Relaxed structures from a DFT study of an adlayer of Me-amd on Ni/Si-terminated NiSi(111)

They can include metastable forms and reference structures, such as a clean host or a free molecule. Learned potentials proposed many of the starting structures, and made any amorphous part.

A slab (C4H9N2Ni42Si48), relaxed in rev-vdW-DF2 with the first 51 atoms held:
105
Lattice="12.2077 0 0 -3.6401 9.4845 0 0 0 27.5" pbc="T T F"
Si 10.925 0.632 6
Si 5.643 3.794 6
Si 0.36 6.955 6
Ni 10.224 2.833 6.214
Ni 4.942 5.995 6.214
Ni -0.341 9.156 6.214
Si 5.426 0.475 6.349
Si 0.144 3.637 6.349
Si 7.069 6.798 6.349
Si 1.746 1.488 6.425
Si 8.671 4.65 6.425
Si 3.389 7.811 6.425
Ni 3.874 2.291 6.56
Ni -1.409 5.453 6.56
Ni 5.516 8.614 6.56
Si 8.455 1.331 6.774
Si 3.172 4.492 6.774
Si -2.11 7.654 6.774
Ni 6.365 2.25 7.511
Ni 1.083 5.412 7.511
Ni 8.008 8.573 7.511
Ni -0.119 1.743 7.78
Ni 6.806 4.905 7.78
Ni 1.523 8.066 7.78
Si 9.998 2.662 8.517
Si 4.716 5.824 8.517
Si -0.567 8.985 8.517
Ni 2.372 1.702 8.731
Ni 9.297 4.863 8.731
Ni 4.015 8.025 8.731
Si 6.102 0.357 8.942
Si 4.499 2.505 8.866
Si 0.82 3.518 8.942
Si -0.783 5.667 8.866
Si 7.745 6.68 8.942
Si 6.142 8.828 8.866
Ni 8.229 1.16 9.077
Ni 2.947 4.321 9.077
Ni -2.336 7.483 9.077
Si 0.603 0.2 9.291
Si 7.528 3.361 9.291
Si 2.246 6.522 9.291
Ni 10.721 1.119 10.028
Ni 5.438 4.28 10.028
Ni 0.156 7.441 10.028
Ni 4.236 0.612 10.296
Ni -1.046 3.773 10.296
Ni 5.879 6.934 10.296
Si 2.147 1.531 11.033
Si 9.072 4.692 11.033
Si 3.789 7.854 11.033
Ni 6.709 0.544 11.239
Ni 1.441 3.715 11.217
Ni 8.361 6.908 11.247
Si 8.845 1.331 11.411
Si 3.565 4.502 11.397
Si -1.7 7.668 11.421
Si 5.156 2.366 11.494
Si -0.116 5.519 11.511
Ni 2.01 6.308 11.52
Si 6.806 8.709 11.477
Ni 0.374 0.01 11.593
Ni 7.309 3.167 11.59
Si 6.654 5.386 11.71
Si -0.305 2.229 11.79
Si 1.294 8.537 11.811
Ni 9.795 3.116 12.52
Ni 4.431 6.256 12.623
Ni -0.821 9.476 12.561
Ni 3.305 2.697 12.928
Ni -1.988 5.761 12.867
Ni 4.919 8.907 12.855
Si 6.534 0.254 13.637
Si 1.267 3.476 13.622
Ni 5.76 2.502 13.715
Si 8.204 6.596 13.661
Ni 7.323 8.769 13.737
Ni 6.594 4.92 13.848
Ni 0.445 5.704 13.755
Si 2.5 6.639 13.766
Si 0.893 0 13.962
Si 9.532 1.199 13.993
Ni -0.486 1.838 13.976
Si 7.915 3.065 13.967
Si -1.117 7.56 14.044
Ni 1.037 8.285 14.036
Si 4.399 4.406 14.079
Si 4.172 0.983 14.238
Si 5.783 7.103 14.217
Si -1.083 4.045 14.259
N 3.988 4.891 15.833
N 5.114 6.988 15.929
H 3.316 2.923 16.068
H 6.33 8.649 16.302
C 4.295 6.048 16.452
C 3.213 3.889 16.581
H 2.139 4.144 16.601
C 5.47 8.147 16.767
H 4.645 8.878 16.818
H 3.592 3.77 17.605
C 3.678 6.322 17.8
H 5.76 7.839 17.78
H 2.709 5.824 17.894
H 3.517 7.396 17.94
H 4.327 5.967 18.618

A slab (C4H9N2Ni42Si48), relaxed in rev-vdW-DF2 with the first 51 atoms held:
105
Lattice="12.2077 0 0 -3.6401 9.4845 0 0 0 27.5" pbc="T T F"
Si 10.925 0.632 6
Si 5.643 3.794 6
Si 0.36 6.955 6
Ni 10.224 2.833 6.214
Ni 4.942 5.995 6.214
Ni -0.341 9.156 6.214
Si 5.426 0.475 6.349
Si 0.144 3.637 6.349
Si 7.069 6.798 6.349
Si 1.746 1.488 6.425
Si 8.671 4.65 6.425
Si 3.389 7.811 6.425
Ni 3.874 2.291 6.56
Ni -1.409 5.453 6.56
Ni 5.516 8.614 6.56
Si 8.455 1.331 6.774
Si 3.172 4.492 6.774
Si -2.11 7.654 6.774
Ni 6.365 2.25 7.511
Ni 1.083 5.412 7.511
Ni 8.008 8.573 7.511
Ni -0.119 1.743 7.78
Ni 6.806 4.905 7.78
Ni 1.523 8.066 7.78
Si 9.998 2.662 8.517
Si 4.716 5.824 8.517
Si -0.567 8.985 8.517
Ni 2.372 1.702 8.731
Ni 9.297 4.863 8.731
Ni 4.015 8.025 8.731
Si 6.102 0.357 8.942
Si 4.499 2.505 8.866
Si 0.82 3.518 8.942
Si -0.783 5.667 8.866
Si 7.745 6.68 8.942
Si 6.142 8.828 8.866
Ni 8.229 1.16 9.077
Ni 2.947 4.321 9.077
Ni -2.336 7.483 9.077
Si 0.603 0.2 9.291
Si 7.528 3.361 9.291
Si 2.246 6.522 9.291
Ni 10.721 1.119 10.028
Ni 5.438 4.28 10.028
Ni 0.156 7.441 10.028
Ni 4.236 0.612 10.296
Ni -1.046 3.773 10.296
Ni 5.879 6.934 10.296
Si 2.147 1.531 11.033
Si 9.072 4.692 11.033
Si 3.789 7.854 11.033
Ni 6.718 0.585 11.247
Ni 1.427 3.705 11.238
Ni 8.366 6.876 11.217
Si 8.866 1.345 11.421
Si 3.563 4.492 11.411
Si -1.718 7.663 11.396
Si 5.163 2.386 11.476
Si -0.127 5.527 11.494
Si 6.809 8.681 11.511
Ni -3.273 9.47 11.52
Ni 7.299 3.171 11.593
Ni 2.027 6.328 11.59
Si 1.371 8.547 11.711
Si -0.349 2.213 11.811
Si 6.619 5.39 11.79
Ni 4.512 6.278 12.52
Ni 9.745 3.153 12.561
Ni -0.852 9.418 12.623
Ni 3.276 2.584 12.855
Ni -1.978 5.859 12.928
Ni 4.937 8.923 12.868
Si 1.251 3.416 13.637
Si 8.192 6.637 13.622
Si 6.561 0.274 13.662
Ni 5.68 2.446 13.737
Ni 0.478 5.664 13.715
Si 0.856 0.317 13.765
Ni 1.311 8.083 13.849
Ni 7.37 8.865 13.755
Si 9.448 1.237 14.044
Ni -0.606 1.963 14.037
Si 7.818 3.162 13.963
Si 4.249 4.361 13.992
Ni 6.439 4.999 13.976
Si 2.632 6.227 13.967
Si -0.885 7.568 14.079
Si 4.139 0.781 14.218
Si -1.111 4.145 14.238
Si 5.842 7.207 14.259
N -1.298 8.054 15.832
N 3.465 0.668 15.928
H -1.963 6.085 16.072
H 4.673 2.333 16.304
C -0.998 9.214 16.449
C -2.072 7.052 16.58
H 9.06 7.301 16.594
C 3.811 1.831 16.764
H 2.984 2.561 16.806
H -1.698 6.939 17.607
C 2.015 0.011 17.789
H 4.094 1.527 17.781
H 1.837 1.084 17.914
H -2.588 8.985 17.885
H -0.977 9.161 18.616

A slab (C4H9N2Ni42Si48), relaxed in rev-vdW-DF2 with the first 51 atoms held:
105
Lattice="12.2077 0 0 -3.6401 9.4845 0 0 0 27.5" pbc="T T F"
Si 10.925 0.632 6
Si 5.643 3.794 6
Si 0.36 6.955 6
Ni 10.224 2.833 6.214
Ni 4.942 5.995 6.214
Ni -0.341 9.156 6.214
Si 5.426 0.475 6.349
Si 0.144 3.637 6.349
Si 7.069 6.798 6.349
Si 1.746 1.488 6.425
Si 8.671 4.65 6.425
Si 3.389 7.811 6.425
Ni 3.874 2.291 6.56
Ni -1.409 5.453 6.56
Ni 5.516 8.614 6.56
Si 8.455 1.331 6.774
Si 3.172 4.492 6.774
Si -2.11 7.654 6.774
Ni 6.365 2.25 7.511
Ni 1.083 5.412 7.511
Ni 8.008 8.573 7.511
Ni -0.119 1.743 7.78
Ni 6.806 4.905 7.78
Ni 1.523 8.066 7.78
Si 9.998 2.662 8.517
Si 4.716 5.824 8.517
Si -0.567 8.985 8.517
Ni 2.372 1.702 8.731
Ni 9.297 4.863 8.731
Ni 4.015 8.025 8.731
Si 6.102 0.357 8.942
Si 4.499 2.505 8.866
Si 0.82 3.518 8.942
Si -0.783 5.667 8.866
Si 7.745 6.68 8.942
Si 6.142 8.828 8.866
Ni 8.229 1.16 9.077
Ni 2.947 4.321 9.077
Ni -2.336 7.483 9.077
Si 0.603 0.2 9.291
Si 7.528 3.361 9.291
Si 2.246 6.522 9.291
Ni 10.721 1.119 10.028
Ni 5.438 4.28 10.028
Ni 0.156 7.441 10.028
Ni 4.236 0.612 10.296
Ni -1.046 3.773 10.296
Ni 5.879 6.934 10.296
Si 2.147 1.531 11.033
Si 9.072 4.692 11.033
Si 3.789 7.854 11.033
Ni 6.73 0.564 11.213
Ni 8.368 6.885 11.2
Ni 1.405 3.734 11.307
Si 8.873 1.376 11.426
Si 3.57 4.497 11.42
Si -0.121 5.562 11.396
Si -1.711 7.709 11.394
Si 5.166 2.366 11.504
Si 6.812 8.687 11.507
Ni -3.262 9.479 11.541
Ni 7.304 3.18 11.584
Ni 2.039 6.342 11.569
Si -0.352 2.208 11.807
Si 6.611 5.394 11.797
Si 1.318 8.563 11.792
Ni 4.507 6.306 12.532
Ni 9.73 3.186 12.64
Ni -0.878 9.407 12.743
Ni -2 5.828 12.769
Ni 3.261 2.603 12.87
Ni 4.923 8.938 12.856
Si 6.544 0.316 13.603
Ni 0.543 5.655 13.565
Si 8.197 6.667 13.585
Ni 5.695 2.555 13.733
Si 1.216 3.402 13.691
Si 0.831 0.362 13.83
Ni 7.354 8.907 13.753
Si 2.629 6.413 13.933
Si 9.421 1.254 14.012
Ni -0.645 2.028 14.027
Si 7.809 3.269 13.963
Si 4.204 4.42 14.018
Ni 6.407 5.074 13.995
Ni 1.16 8.18 13.971
Si -0.966 7.319 14.125
Si 4.227 0.914 14.282
Si -1.149 4.326 14.259
Si 5.835 7.263 14.278
N -1.544 7.131 15.884
N -1.669 4.758 15.976
H -1.017 9.137 16.16
H 10.736 2.715 16.368
C -1.89 5.984 16.495
C -1.627 8.376 16.666
H -2.663 8.749 16.728
C 10.262 3.593 16.833
H 9.181 3.383 16.905
H -1.213 8.242 17.675
H 10.688 3.722 17.837
C 9.637 6.066 17.838
H 9.097 7.011 17.947
H 8.915 5.251 17.951
H -1.845 5.99 18.665

A slab (C4H9N2Ni42Si48), relaxed in rev-vdW-DF2 with the first 51 atoms held:
105
Lattice="12.2077 0 0 -3.6401 9.4845 0 0 0 27.5" pbc="T T F"
Si 10.925 0.632 6
Si 5.643 3.794 6
Si 0.36 6.955 6
Ni 10.224 2.833 6.214
Ni 4.942 5.995 6.214
Ni -0.341 9.156 6.214
Si 5.426 0.475 6.349
Si 0.144 3.637 6.349
Si 7.069 6.798 6.349
Si 1.746 1.488 6.425
Si 8.671 4.65 6.425
Si 3.389 7.811 6.425
Ni 3.874 2.291 6.56
Ni -1.409 5.453 6.56
Ni 5.516 8.614 6.56
Si 8.455 1.331 6.774
Si 3.172 4.492 6.774
Si -2.11 7.654 6.774
Ni 6.365 2.25 7.511
Ni 1.083 5.412 7.511
Ni 8.008 8.573 7.511
Ni -0.119 1.743 7.78
Ni 6.806 4.905 7.78
Ni 1.523 8.066 7.78
Si 9.998 2.662 8.517
Si 4.716 5.824 8.517
Si -0.567 8.985 8.517
Ni 2.372 1.702 8.731
Ni 9.297 4.863 8.731
Ni 4.015 8.025 8.731
Si 6.102 0.357 8.942
Si 4.499 2.505 8.866
Si 0.82 3.518 8.942
Si -0.783 5.667 8.866
Si 7.745 6.68 8.942
Si 6.142 8.828 8.866
Ni 8.229 1.16 9.077
Ni 2.947 4.321 9.077
Ni -2.336 7.483 9.077
Si 0.603 0.2 9.291
Si 7.528 3.361 9.291
Si 2.246 6.522 9.291
Ni 10.721 1.119 10.028
Ni 5.438 4.28 10.028
Ni 0.156 7.441 10.028
Ni 4.236 0.612 10.296
Ni -1.046 3.773 10.296
Ni 5.879 6.934 10.296
Si 2.147 1.531 11.033
Si 9.072 4.692 11.033
Si 3.789 7.854 11.033
Ni 6.726 0.561 11.222
Ni 8.368 6.877 11.219
Ni 1.415 3.715 11.26
Si 8.86 1.369 11.4
Si 3.569 4.503 11.415
Si -1.7 7.679 11.398
Si 5.164 2.369 11.502
Si -0.118 5.544 11.456
Si 6.805 8.69 11.461
Ni -3.26 9.466 11.534
Ni 7.307 3.175 11.586
Ni 2.022 6.334 11.578
Si 6.597 5.388 11.8
Si 1.329 8.556 11.796
Si -0.335 2.2 11.869
Ni 4.479 6.303 12.547
Ni -0.789 9.479 12.528
Ni 9.745 3.154 12.619
Ni -2.01 5.817 12.829
Ni 4.919 8.929 12.837
Ni 3.263 2.624 12.871
Si 6.548 0.322 13.621
Si 1.247 3.516 13.642
Si 8.174 6.625 13.599
Ni 5.704 2.546 13.73
Ni 0.435 5.732 13.679
Ni 7.368 8.86 13.67
Si 0.929 0.116 13.847
Si 9.464 1.227 13.946
Si 2.575 6.391 13.945
Si 7.826 3.25 13.967
Si 4.196 4.417 14.034
Ni 6.4 5.054 13.999
Si -1.059 7.606 13.989
Ni 1.149 8.213 13.993
Ni -0.54 1.98 14.163
Si -1.164 4.213 14.245
Si 4.184 0.926 14.266
Si 5.827 7.259 14.259
H 9.74 6.099 15.891
N -1.537 4.234 16.012
N 11.411 2.052 16.143
H 8.062 9.47 16.271
C 10.109 5.416 16.666
C 10.988 3.135 16.754
C 11.69 0.857 16.938
H 9.254 5.148 17.304
H -1.345 5.958 17.262
H 0.471 0.92 17.426
H 10.92 0.677 17.705
C 10.838 3.212 18.251
H 9.807 2.957 18.549
H -1.159 4.222 18.617
H -0.691 2.516 18.753

A slab (C4H9N2Ni42Si48), relaxed in rev-vdW-DF2 with the first 51 atoms held:
105
Lattice="12.2077 0 0 -3.6401 9.4845 0 0 0 27.5" pbc="T T F"
Si 10.925 0.632 6
Si 5.643 3.794 6
Si 0.36 6.955 6
Ni 10.224 2.833 6.214
Ni 4.942 5.995 6.214
Ni -0.341 9.156 6.214
Si 5.426 0.475 6.349
Si 0.144 3.637 6.349
Si 7.069 6.798 6.349
Si 1.746 1.488 6.425
Si 8.671 4.65 6.425
Si 3.389 7.811 6.425
Ni 3.874 2.291 6.56
Ni -1.409 5.453 6.56
Ni 5.516 8.614 6.56
Si 8.455 1.331 6.774
Si 3.172 4.492 6.774
Si -2.11 7.654 6.774
Ni 6.365 2.25 7.511
Ni 1.083 5.412 7.511
Ni 8.008 8.573 7.511
Ni -0.119 1.743 7.78
Ni 6.806 4.905 7.78
Ni 1.523 8.066 7.78
Si 9.998 2.662 8.517
Si 4.716 5.824 8.517
Si -0.567 8.985 8.517
Ni 2.372 1.702 8.731
Ni 9.297 4.863 8.731
Ni 4.015 8.025 8.731
Si 6.102 0.357 8.942
Si 4.499 2.505 8.866
Si 0.82 3.518 8.942
Si -0.783 5.667 8.866
Si 7.745 6.68 8.942
Si 6.142 8.828 8.866
Ni 8.229 1.16 9.077
Ni 2.947 4.321 9.077
Ni -2.336 7.483 9.077
Si 0.603 0.2 9.291
Si 7.528 3.361 9.291
Si 2.246 6.522 9.291
Ni 10.721 1.119 10.028
Ni 5.438 4.28 10.028
Ni 0.156 7.441 10.028
Ni 4.236 0.612 10.296
Ni -1.046 3.773 10.296
Ni 5.879 6.934 10.296
Si 2.147 1.531 11.033
Si 9.072 4.692 11.033
Si 3.789 7.854 11.033
Ni 6.727 0.561 11.221
Ni 8.368 6.876 11.219
Ni 1.416 3.716 11.261
Si 8.86 1.367 11.399
Si 3.569 4.503 11.415
Si -1.701 7.679 11.397
Si 5.165 2.369 11.501
Si -0.118 5.544 11.457
Si 6.806 8.689 11.464
Ni -3.261 9.466 11.533
Ni 7.307 3.174 11.585
Ni 2.021 6.334 11.58
Si 6.597 5.388 11.801
Si 1.33 8.556 11.795
Si -0.334 2.2 11.869
Ni 4.478 6.302 12.548
Ni -0.788 9.478 12.526
Ni 9.748 3.153 12.616
Ni -2.011 5.817 12.826
Ni 4.92 8.928 12.837
Ni 3.264 2.624 12.87
Si 6.549 0.32 13.621
Si 1.248 3.517 13.645
Si 8.177 6.623 13.605
Ni 5.705 2.545 13.729
Ni 0.432 5.728 13.684
Ni 7.367 8.86 13.675
Si 0.926 0.115 13.842
Si 9.468 1.226 13.941
Si 2.573 6.386 13.947
Si 7.827 3.247 13.963
Si 4.197 4.415 14.034
Ni 6.401 5.052 14.001
Si -1.057 7.607 13.984
Ni 1.15 8.212 13.991
Ni -0.535 1.987 14.164
Si 4.184 0.925 14.264
Si -1.175 4.216 14.25
Si 5.828 7.256 14.26
N 10.581 4.213 16
H -2.127 6.243 15.97
N 11.409 2.065 16.143
H 0.369 0.36 16.457
C 10.819 3.084 16.727
C 9.999 5.387 16.651
C 11.738 0.883 16.935
H 8.927 5.24 16.869
H 10.892 0.172 16.971
H -1.672 5.644 17.576
H -0.163 1.14 17.959
C 10.375 3.057 18.165
H 9.44 3.616 18.29
H 10.206 2.032 18.509
H -1.078 3.521 18.822

A slab (C8H18N4Ni42Si48), relaxed in rev-vdW-DF2 with the first 51 atoms held:
120
Lattice="12.2077 0 0 -3.6401 9.4845 0 0 0 27.5" pbc="T T F"
Si 10.925 0.632 6
Si 5.643 3.794 6
Si 0.36 6.955 6
Ni 10.224 2.833 6.214
Ni 4.942 5.995 6.214
Ni -0.341 9.156 6.214
Si 5.426 0.475 6.349
Si 0.144 3.637 6.349
Si 7.069 6.798 6.349
Si 1.746 1.488 6.425
Si 8.671 4.65 6.425
Si 3.389 7.811 6.425
Ni 3.874 2.291 6.56
Ni -1.409 5.453 6.56
Ni 5.516 8.614 6.56
Si 8.455 1.331 6.774
Si 3.172 4.492 6.774
Si -2.11 7.654 6.774
Ni 6.365 2.25 7.511
Ni 1.083 5.412 7.511
Ni 8.008 8.573 7.511
Ni -0.119 1.743 7.78
Ni 6.806 4.905 7.78
Ni 1.523 8.066 7.78
Si 9.998 2.662 8.517
Si 4.716 5.824 8.517
Si -0.567 8.985 8.517
Ni 2.372 1.702 8.731
Ni 9.297 4.863 8.731
Ni 4.015 8.025 8.731
Si 6.102 0.357 8.942
Si 4.499 2.505 8.866
Si 0.82 3.518 8.942
Si -0.783 5.667 8.866
Si 7.745 6.68 8.942
Si 6.142 8.828 8.866
Ni 8.229 1.16 9.077
Ni 2.947 4.321 9.077
Ni -2.336 7.483 9.077
Si 0.603 0.2 9.291
Si 7.528 3.361 9.291
Si 2.246 6.522 9.291
Ni 10.721 1.119 10.028
Ni 5.438 4.28 10.028
Ni 0.156 7.441 10.028
Ni 4.236 0.612 10.296
Ni -1.046 3.773 10.296
Ni 5.879 6.934 10.296
Si 2.147 1.531 11.033
Si 9.072 4.692 11.033
Si 3.789 7.854 11.033
Ni 6.714 0.548 11.236
Ni 1.415 3.714 11.249
Ni 8.361 6.908 11.244
Si 8.847 1.36 11.406
Si 3.555 4.496 11.396
Si -1.693 7.682 11.406
Si 5.152 2.367 11.507
Si -0.125 5.54 11.468
Ni 2.007 6.31 11.524
Si 6.792 8.712 11.452
Ni -3.269 9.463 11.541
Ni 7.309 3.177 11.61
Si 6.649 5.386 11.715
Si 1.299 8.545 11.814
Si -0.319 2.201 11.871
Ni 2.835 0.011 12.543
Ni 9.783 3.134 12.602
Ni 4.431 6.255 12.617
Ni -2 5.81 12.84
Ni 4.914 8.902 12.845
Ni 3.285 2.701 12.942
Si 6.533 0.284 13.63
Si 1.253 3.535 13.621
Si 8.18 6.58 13.636
Ni 5.74 2.517 13.73
Ni 0.458 5.751 13.699
Ni 7.329 8.757 13.7
Si 0.884 0.074 13.844
Si 2.515 6.678 13.757
Si 9.519 1.189 13.927
Ni 6.557 4.935 13.859
Si 7.882 3.091 14.013
Si -1.103 7.607 14.008
Ni 1.048 8.311 14.049
Si 4.371 4.414 14.083
Ni -0.51 1.968 14.17
Si -1.151 4.208 14.237
Si 5.765 7.111 14.223
Si 4.155 0.998 14.275
N 3.942 4.909 15.838
H 9.596 5.978 15.902
N 5.021 7.031 15.918
N -1.481 4.23 16.024
H 3.323 2.929 16.096
N -0.593 2.106 16.169
H 6.102 8.786 16.239
H 12.088 0.082 16.367
C 4.206 6.085 16.439
C 3.182 3.901 16.588
H 2.099 4.124 16.577
C 10.099 5.378 16.673
C 5.272 8.243 16.713
H 4.396 8.915 16.715
C -1.025 3.189 16.774
C -0.108 0.994 16.979
H -1.374 6.03 17.178
H 0.937 1.153 17.305
H 9.331 5.057 17.393
H 3.54 3.813 17.624
H 5.561 8.001 17.746
C 3.542 6.382 17.76
H 3.303 7.448 17.838
H 11.474 0.815 17.869
H 2.606 5.826 17.861
C -1.013 3.331 18.277
H -0.931 4.381 18.576
H 4.193 6.118 18.61
H -0.172 2.78 18.713
H 10.267 2.929 18.717

A slab (C8H18N4Ni42Si48), relaxed in rev-vdW-DF2 with the first 51 atoms held:
120
Lattice="12.2077 0 0 -3.6401 9.4845 0 0 0 27.5" pbc="T T F"
Si 10.925 0.632 6
Si 5.643 3.794 6
Si 0.36 6.955 6
Ni 10.224 2.833 6.214
Ni 4.942 5.995 6.214
Ni -0.341 9.156 6.214
Si 5.426 0.475 6.349
Si 0.144 3.637 6.349
Si 7.069 6.798 6.349
Si 1.746 1.488 6.425
Si 8.671 4.65 6.425
Si 3.389 7.811 6.425
Ni 3.874 2.291 6.56
Ni -1.409 5.453 6.56
Ni 5.516 8.614 6.56
Si 8.455 1.331 6.774
Si 3.172 4.492 6.774
Si -2.11 7.654 6.774
Ni 6.365 2.25 7.511
Ni 1.083 5.412 7.511
Ni 8.008 8.573 7.511
Ni -0.119 1.743 7.78
Ni 6.806 4.905 7.78
Ni 1.523 8.066 7.78
Si 9.998 2.662 8.517
Si 4.716 5.824 8.517
Si -0.567 8.985 8.517
Ni 2.372 1.702 8.731
Ni 9.297 4.863 8.731
Ni 4.015 8.025 8.731
Si 6.102 0.357 8.942
Si 4.499 2.505 8.866
Si 0.82 3.518 8.942
Si -0.783 5.667 8.866
Si 7.745 6.68 8.942
Si 6.142 8.828 8.866
Ni 8.229 1.16 9.077
Ni 2.947 4.321 9.077
Ni -2.336 7.483 9.077
Si 0.603 0.2 9.291
Si 7.528 3.361 9.291
Si 2.246 6.522 9.291
Ni 10.721 1.119 10.028
Ni 5.438 4.28 10.028
Ni 0.156 7.441 10.028
Ni 4.236 0.612 10.296
Ni -1.046 3.773 10.296
Ni 5.879 6.934 10.296
Si 2.147 1.531 11.033
Si 9.072 4.692 11.033
Si 3.789 7.854 11.033
Ni 6.715 0.548 11.236
Ni 1.415 3.714 11.249
Ni 8.361 6.908 11.244
Si 8.848 1.36 11.406
Si 3.556 4.496 11.396
Si -1.693 7.682 11.406
Si 5.152 2.367 11.507
Si -0.124 5.54 11.467
Ni 2.008 6.31 11.524
Si 6.792 8.712 11.452
Ni -3.269 9.463 11.54
Ni 7.309 3.176 11.61
Si 6.65 5.386 11.715
Si 1.3 8.545 11.813
Si -0.318 2.201 11.87
Ni 2.835 0.011 12.542
Ni 9.784 3.133 12.603
Ni 4.432 6.255 12.617
Ni -1.999 5.809 12.84
Ni 4.915 8.902 12.846
Ni 3.286 2.7 12.943
Si 6.533 0.284 13.63
Si 1.254 3.536 13.62
Si 8.181 6.58 13.636
Ni 5.741 2.516 13.73
Ni 0.459 5.751 13.698
Ni 7.331 8.757 13.699
Si 0.886 0.072 13.843
Si 2.517 6.678 13.758
Si 9.52 1.188 13.929
Ni 6.559 4.934 13.858
Si 7.883 3.09 14.013
Si -1.103 7.607 14.008
Ni 1.049 8.31 14.048
Si 4.372 4.414 14.083
Ni -0.508 1.967 14.169
Si -1.149 4.207 14.237
Si 5.767 7.11 14.222
Si 4.156 0.997 14.274
N 3.947 4.908 15.84
H 9.589 5.966 15.907
N 5.032 7.028 15.92
N -1.471 4.23 16.026
H 3.322 2.929 16.092
N -0.576 2.109 16.168
H 6.122 8.777 16.243
H 12.102 0.086 16.375
C 4.218 6.082 16.443
C 3.188 3.9 16.59
H 2.106 4.127 16.586
C 10.107 5.377 16.675
C 5.293 8.235 16.719
H 4.419 8.911 16.729
C -1.002 3.194 16.774
C -0.073 1.005 16.975
H -1.365 6.039 17.166
H 0.983 1.163 17.269
H 9.351 5.053 17.407
H 3.551 3.806 17.623
H 5.587 7.987 17.749
C 3.563 6.377 17.769
H 3.321 7.442 17.848
H 11.536 0.84 17.887
H 2.63 5.816 17.879
C -0.961 3.341 18.276
H -0.925 4.394 18.574
H 4.223 6.116 18.614
H -0.081 2.834 18.689
H 10.354 2.89 18.741

A slab (C8H18N4Ni42Si48), relaxed in rev-vdW-DF2 with the first 51 atoms held:
120
Lattice="12.2077 0 0 -3.6401 9.4845 0 0 0 27.5" pbc="T T F"
Si 10.925 0.632 6
Si 5.643 3.794 6
Si 0.36 6.955 6
Ni 10.224 2.833 6.214
Ni 4.942 5.995 6.214
Ni -0.341 9.156 6.214
Si 5.426 0.475 6.349
Si 0.144 3.637 6.349
Si 7.069 6.798 6.349
Si 1.746 1.488 6.425
Si 8.671 4.65 6.425
Si 3.389 7.811 6.425
Ni 3.874 2.291 6.56
Ni -1.409 5.453 6.56
Ni 5.516 8.614 6.56
Si 8.455 1.331 6.774
Si 3.172 4.492 6.774
Si -2.11 7.654 6.774
Ni 6.365 2.25 7.511
Ni 1.083 5.412 7.511
Ni 8.008 8.573 7.511
Ni -0.119 1.743 7.78
Ni 6.806 4.905 7.78
Ni 1.523 8.066 7.78
Si 9.998 2.662 8.517
Si 4.716 5.824 8.517
Si -0.567 8.985 8.517
Ni 2.372 1.702 8.731
Ni 9.297 4.863 8.731
Ni 4.015 8.025 8.731
Si 6.102 0.357 8.942
Si 4.499 2.505 8.866
Si 0.82 3.518 8.942
Si -0.783 5.667 8.866
Si 7.745 6.68 8.942
Si 6.142 8.828 8.866
Ni 8.229 1.16 9.077
Ni 2.947 4.321 9.077
Ni -2.336 7.483 9.077
Si 0.603 0.2 9.291
Si 7.528 3.361 9.291
Si 2.246 6.522 9.291
Ni 10.721 1.119 10.028
Ni 5.438 4.28 10.028
Ni 0.156 7.441 10.028
Ni 4.236 0.612 10.296
Ni -1.046 3.773 10.296
Ni 5.879 6.934 10.296
Si 2.147 1.531 11.033
Si 9.072 4.692 11.033
Si 3.789 7.854 11.033
Ni 1.434 3.751 11.227
Ni 8.361 6.874 11.228
Ni 6.69 0.569 11.295
Si 8.842 1.331 11.408
Si 5.161 2.397 11.41
Si 3.576 4.543 11.4
Si -1.706 7.686 11.428
Ni 7.309 3.156 11.52
Si -0.124 5.551 11.489
Si 6.797 8.688 11.504
Ni 0.382 0.019 11.606
Ni 2.015 6.316 11.555
Si -0.266 2.229 11.708
Si 6.574 5.39 11.807
Si 1.308 8.531 11.8
Ni 2.847 0.001 12.612
Ni 9.757 3.094 12.61
Ni 4.39 6.274 12.72
Ni 3.299 2.648 12.778
Ni -2.008 5.743 12.867
Ni 4.933 9.005 12.938
Ni 5.851 2.512 13.59
Si 1.295 3.46 13.621
Si 8.163 6.59 13.615
Si 6.508 0.246 13.678
Si 7.855 3.547 13.742
Ni 7.38 8.84 13.727
Ni 0.409 5.642 13.771
Ni -0.34 1.794 13.856
Si 2.457 6.602 13.855
Ni 6.321 5.106 14.019
Si -1.089 7.536 13.981
Ni 1.039 8.314 14.018
Si -2.695 9.42 14.002
Si 9.677 1.25 14.069
Si -1.133 3.96 14.231
Si 4.271 4.135 14.16
Si 4.164 1.136 14.251
Si 5.834 7.3 14.289
N 9.265 1.739 15.833
N 3.703 3.903 15.929
N 10.356 3.854 15.934
N 3.637 1.53 15.986
H 5.006 9.243 16.081
H 4.203 5.907 16.234
H -0.71 5.564 16.298
C 9.539 2.905 16.447
H 0.255 8.977 16.354
C 3.372 2.742 16.518
C 8.508 0.727 16.581
H 7.426 0.951 16.579
C 3.588 5.136 16.72
C 3.384 0.349 16.822
C -1.559 5.037 16.758
H 2.548 5.502 16.76
H 9.797 5.739 16.778
H 2.309 0.099 16.87
H 8.873 0.631 17.614
H 3.977 4.996 17.74
H 3.784 0.479 17.839
C 2.652 2.788 17.844
C 8.884 3.187 17.776
H -1.281 4.759 17.785
H 1.942 1.956 17.918
H 7.934 2.652 17.862
H 8.674 4.257 17.881
H 2.093 3.722 17.951
H 9.526 2.883 18.62
H 3.351 2.71 18.695
